Relaxed surfaces of AsTeBr (F-43m)

Miller indices refer to the conventional cell with roughly a = 11.4 Å. A slab's termination, or an adsorbate's site, needn't be the most stable one. Unless it was free, the lattice is the bulk crystal's, which may come from another functional.

A (110) slab (12 As, 12 Br and 12 Te atoms), relaxed in r2SCAN+rVV10:
36
Lattice="7.9505 0 0 0 11.2437 0 0 0 26.3621" pbc="T T F"
Te 3.975 7.115 7.227
Br 0 6.955 7.257
As 3.975 4.453 7.417
Te 2.051 4.183 9.192
Te 5.9 4.183 9.192
As 2.032 7.139 9.196
As 5.918 7.139 9.196
Br 2.077 9.703 9.19
Br 5.873 9.703 9.19
As 3.975 4.331 11.131
Br 3.975 1.226 11.177
Te 0 1.39 11.185
Br 0 6.947 11.207
Te 3.975 7.03 11.209
As 0 9.904 11.287
As 1.911 1.337 13.181
As 6.039 1.337 13.181
Br 1.84 4.246 13.181
Br 6.11 4.246 13.181
Te 1.966 9.833 13.181
Te 5.984 9.833 13.181
As 0 9.904 15.075
Br 3.975 1.226 15.185
Te 0 1.39 15.177
As 3.975 4.331 15.231
Br 0 6.947 15.155
Te 3.975 7.03 15.153
Te 2.051 4.183 17.17
Te 5.9 4.183 17.17
As 2.032 7.139 17.166
As 5.918 7.139 17.166
Br 2.077 9.703 17.172
Br 5.873 9.703 17.172
As 3.975 4.453 18.945
Br 0 6.955 19.105
Te 3.975 7.115 19.135

A (210) slab (20 As, 20 Br and 20 Te atoms), relaxed in r2SCAN+rVV10:
60
Lattice="11.2437 0 0 -5.6218 12.5708 0 0 0 28.0669" pbc="T T F"
Te -1.485 9.293 7.106
As 1.147 9.461 7.261
Te 1.451 11.859 8.326
Br -1.319 5.637 8.448
Br -4.09 11.901 8.551
As -1.477 11.979 8.58
As -1.529 8.168 9.539
Br 7.179 8.196 9.543
Br 4.358 1.705 9.583
Te 9.782 1.942 9.634
Te 1.469 8.203 9.559
As 1.237 2.031 9.76
As 1.375 10.606 10.791
Br 4.361 10.648 10.842
As -1.464 4.376 10.913
Te -1.371 10.691 10.885
Br 7.08 4.371 10.961
Te 1.38 4.471 10.977
Te 1.416 0.761 12.073
Br 7.084 0.792 12.086
As 9.823 0.74 12.151
Br -1.393 6.917 12.247
Te 4.237 6.882 12.151
As 6.993 6.855 12.239
As 1.291 3.183 13.347
Br 1.275 9.27 13.28
Br 4.357 3.071 13.426
Te 9.82 3.14 13.441
As 4.318 9.319 13.376
Te 7.024 9.42 13.386
Te -1.423 11.945 14.626
Br 4.357 12.014 14.641
Te 7.024 5.665 14.68
As 4.318 5.766 14.691
As 1.291 11.902 14.72
Br 1.275 5.815 14.787
Br -1.393 8.168 15.82
As 6.993 8.23 15.828
As 4.201 1.774 15.915
Te 4.237 8.203 15.916
Br 1.462 1.722 15.98
Te 7.038 1.753 15.994
Te 1.38 10.614 17.09
Br -4.164 10.714 17.106
Te -1.371 4.393 17.182
Br 4.361 4.437 17.225
As -1.464 10.709 17.154
As 1.375 4.478 17.276
As 6.858 0.483 18.307
Te 4.16 0.572 18.432
Br 9.98 0.809 18.484
As -1.529 6.917 18.528
Te 1.469 6.882 18.508
Br 7.179 6.889 18.524
As 9.767 3.106 19.487
Br 7.154 3.183 19.516
Br -1.319 9.447 19.619
Te 1.451 3.226 19.74
As 1.147 5.624 20.806
Te -1.485 5.792 20.961

A (100) slab (8 As, 8 Br and 8 Te atoms), relaxed in r2SCAN+rVV10:
24
Lattice="7.9505 0 0 0 7.9505 0 0 0 22.6771" pbc="T T F"
Te 3.975 1.96 7.138
Te 3.975 5.99 7.138
As 2.006 3.975 7.233
As 5.944 3.975 7.233
Br 0 2.027 7.283
Br 0 5.923 7.283
As 3.975 2.019 9.822
As 3.975 5.932 9.822
Br 1.893 0 9.892
Br 6.058 0 9.892
Te 1.997 3.975 9.875
Te 5.953 3.975 9.875
Te 0 1.978 12.802
Br 3.975 2.082 12.785
Br 3.975 5.868 12.785
Te 0 5.972 12.802
As 1.956 0 12.855
As 5.994 0 12.855
As 0 1.969 15.444
Br 1.948 3.975 15.394
Br 6.003 3.975 15.394
As 0 5.982 15.444
Te 2.015 0 15.539
Te 5.936 0 15.539

A (331) slab (16 As, 16 Br and 16 Te atoms), relaxed in r2SCAN+rVV10 with the first 23 atoms held:
48
Lattice="7.9505 0 0 3.9752 17.3276 0 0 0 26.4908" pbc="T T F"
Te 3.975 8.198 11.062
Br 6.051 16.932 11.056
Br 9.85 16.932 11.056
Br 7.95 8.167 11.171
As 3.975 5.51 11.622
As 6.045 14.079 11.729
As 9.856 14.079 11.729
Br 3.975 2.655 12.289
Te 7.95 2.731 12.373
Te 5.974 11.407 12.359
Te 9.927 11.407 12.359
As 7.95 0.075 13.072
Br 1.899 5.989 13.636
Br 6.051 5.989 13.636
Te 7.95 14.582 13.641
Br 3.975 14.551 13.75
As 7.95 11.893 14.202
As 1.905 3.135 14.308
As 6.045 3.135 14.308
Te 1.977 0.464 14.938
Te 5.974 0.464 14.938
Br 7.95 9.039 14.868
Te 3.975 9.115 14.952
Te 3.98 7.384 7.214
Br 7.938 7.207 7.25
As 3.983 4.826 7.98
Br 5.889 10.332 8.521
Br 10.027 10.338 8.528
As 2.034 7.86 9.121
As 5.938 7.855 9.111
Te 2.054 4.952 9.765
Te 5.906 4.95 9.773
Te 7.95 13.707 9.792
Br 3.976 13.489 9.915
As 7.951 11.061 10.509
As 3.975 6.517 15.655
Te 7.951 3.622 16.26
Br 5.852 12.174 16.325
Br 10.061 12.172 16.309
Br 3.976 3.453 16.371
As 7.95 0.987 16.632
As 5.933 9.697 16.864
As 9.977 9.695 16.852
Te 2.038 6.806 17.564
Te 5.912 6.806 17.565
Br 7.939 9.968 18.813
Te 3.974 10.087 18.778
As 3.975 7.457 19.22

A (311) slab (16 As, 16 Br and 16 Te atoms), relaxed in r2SCAN+rVV10 with the first 19 atoms held:
48
Lattice="7.9505 0 0 -3.9752 13.1844 0 0 0 28.5686" pbc="T T F"
As 1.905 0.575 11.408
As 6.045 0.575 11.408
Br -1.899 9.016 12.147
Br 1.899 9.016 12.147
Te 0 2.384 12.206
Br 3.975 2.45 12.297
As 3.975 10.886 13.033
Br 3.975 5.887 13.917
Te 0 6 13.91
Te -1.999 12.588 13.891
Te 1.999 12.588 13.891
As 0 1.149 14.658
As -1.905 7.766 14.798
As 1.905 7.766 14.798
Br 2.076 3.023 15.537
Br 5.875 3.023 15.537
Te 0 9.575 15.596
Br 3.975 9.642 15.687
As 0 4.893 16.423
Te 3.975 4.574 7.086
Br 0 4.632 7.275
As 2.007 6.398 7.992
As 5.943 6.398 7.992
Br 0 8.196 8.768
Te 3.975 8.294 8.757
Br 1.961 1.77 8.917
Br 5.989 1.77 8.917
As 3.975 3.484 9.54
Te 1.983 5.35 10.411
Te 5.967 5.35 10.411
Te 3.975 11.976 10.524
Br 0 12.004 10.721
As 3.975 7.079 11.117
Te 3.975 0.072 17.229
Te -1.978 6.59 17.294
Te 1.978 6.59 17.294
Br 3.975 13.164 17.544
As 0 8.344 17.959
As 2.02 1.823 18.14
As 5.931 1.823 18.14
Br -1.938 10.423 18.897
Br 1.938 10.423 18.897
Te 3.975 3.631 18.998
Br 0 3.706 19.136
As 0 12.001 19.581
Te 1.967 0.695 20.646
Te 5.983 0.695 20.646
As 3.975 2.275 21.28

A (211) slab (20 As, 20 Br and 20 Te atoms), relaxed in r2SCAN+rVV10 with the first 30 atoms held:
60
Lattice="7.9505 0 0 0 19.4746 0 0 0 27.9358" pbc="T T F"
As 3.975 7.269 11.625
Te 0 2.421 11.72
Br 0 12.064 11.72
Te 3.975 12.176 11.733
As 0 17.141 11.72
Br 3.975 2.47 11.822
Br 1.899 8.962 12.817
Br 6.051 8.962 12.817
As 2.07 13.761 12.915
As 5.881 13.761 12.915
Te 1.977 18.668 12.861
Te 5.974 18.668 12.861
As 0 0.778 13.92
Br 3.975 5.572 14.015
Te 0 5.685 14.028
As 3.975 10.649 14.015
Te 3.975 15.404 14.015
Br 0 15.453 14.117
Br 2.076 2.47 15.112
Br 5.875 2.47 15.112
As 1.905 7.269 15.21
As 6.045 7.269 15.21
Te 1.999 12.176 15.156
Te 5.952 12.176 15.156
As 3.975 13.761 16.216
As 0 4.158 16.31
Te 0 8.912 16.31
Br 0 18.555 16.31
Te 3.975 18.668 16.323
Br 3.975 8.962 16.412
Te 3.975 5.57 7.144
Br 0 5.569 7.372
Br 1.997 2.445 8.356
Br 5.954 2.445 8.356
As 2.011 7.172 8.399
As 5.94 7.172 8.399
As 3.975 4.011 9.332
Te 0 18.651 9.413
Br 0 8.805 9.475
Te 3.975 8.887 9.507
Br 3.975 18.629 9.576
As 1.941 0.77 10.55
As 6.01 0.77 10.55
Te 1.995 5.684 10.574
Te 5.956 5.684 10.574
Br 2.095 15.419 10.795
Br 5.855 15.419 10.795
As 2.005 0.762 17.449
As 5.945 0.762 17.449
Te 1.971 5.683 17.513
Te 5.98 5.683 17.513
Br 2.036 15.689 17.597
Br 5.915 15.689 17.597
As 0 7.233 18.374
Te 3.975 2.417 18.526
As 3.975 17.066 18.459
Br 0 2.571 18.738
Te 1.941 18.816 19.792
Te 6.01 18.816 19.792
As 3.975 0.782 20.625

A (111) slab (24 As, 24 Br and 24 Te atoms), relaxed in r2SCAN+rVV10 with the first 24 atoms held:
72
Lattice="13.7706 0 0 6.8853 11.9257 0 0 0 27.2431" pbc="T T F"
As 0 0 11.934
As 6.885 3.975 11.934
As 13.771 7.95 11.934
Br 11.374 0 13.622
Br 8.084 1.899 13.622
Br 1.198 2.076 13.622
Br 4.488 3.975 13.622
Br 14.969 5.875 13.622
Br 8.084 6.051 13.622
Br 11.374 7.95 13.622
Br 8.084 9.85 13.622
Br 14.969 10.026 13.622
Te 4.59 0 13.671
Te 11.476 3.975 13.671
Te 4.59 7.95 13.671
As 2.39 0 15.314
As 5.69 1.905 15.314
As 12.576 2.07 15.314
As 9.275 3.975 15.314
As 12.576 5.881 15.314
As 5.69 6.045 15.314
As 16.161 7.95 15.314
As 5.69 9.856 15.314
As 12.576 10.02 15.314
Te 6.869 3.98 7.12
Te 13.752 7.919 7.125
Te 6.898 11.914 7.12
Br 3.525 1.966 7.25
Br 6.825 8.011 7.25
Br 17.097 9.852 7.235
Br 13.754 11.782 7.235
Br 3.495 5.928 7.257
Br 10.271 9.966 7.257
As 14.936 9.969 8.701
As 1.161 1.8 8.789
As 7.914 2.121 8.801
As 4.549 3.961 8.755
As 7.864 5.881 8.789
As 14.886 6.118 8.805
As 11.626 8 8.805
As 8.041 9.895 8.755
As 18.536 11.889 8.801
Te 2.289 0.028 10.393
Te 5.807 1.962 10.386
Te 12.644 1.966 10.415
Te 9.151 3.983 10.415
Te 5.765 5.971 10.393
Te 16.047 7.867 10.401
Te 12.56 9.88 10.401
Te 19.452 9.985 10.386
Br 2.498 3.928 10.5
Te 12.634 5.981 10.461
Br 9.038 8.103 10.5
Br 15.956 11.736 10.473
Te 3.429 2.009 16.785
Te 10.319 1.972 16.793
Te 6.911 7.95 16.785
Te 13.779 3.993 16.923
Te 10.339 5.979 16.923
Te 17.192 5.966 16.923
Te 10.341 9.922 16.923
Te 17.194 9.941 16.92
Te 13.782 11.911 16.92
Br 13.776 7.96 16.965
Br 6.876 3.977 17.089
Br 6.891 11.919 17.089
As 11.647 4.272 18.503
As 18.022 7.954 18.499
As 11.648 11.634 18.499
Br 12.62 5.957 19.952
Br 16.087 7.954 19.957
Br 12.615 9.959 19.957
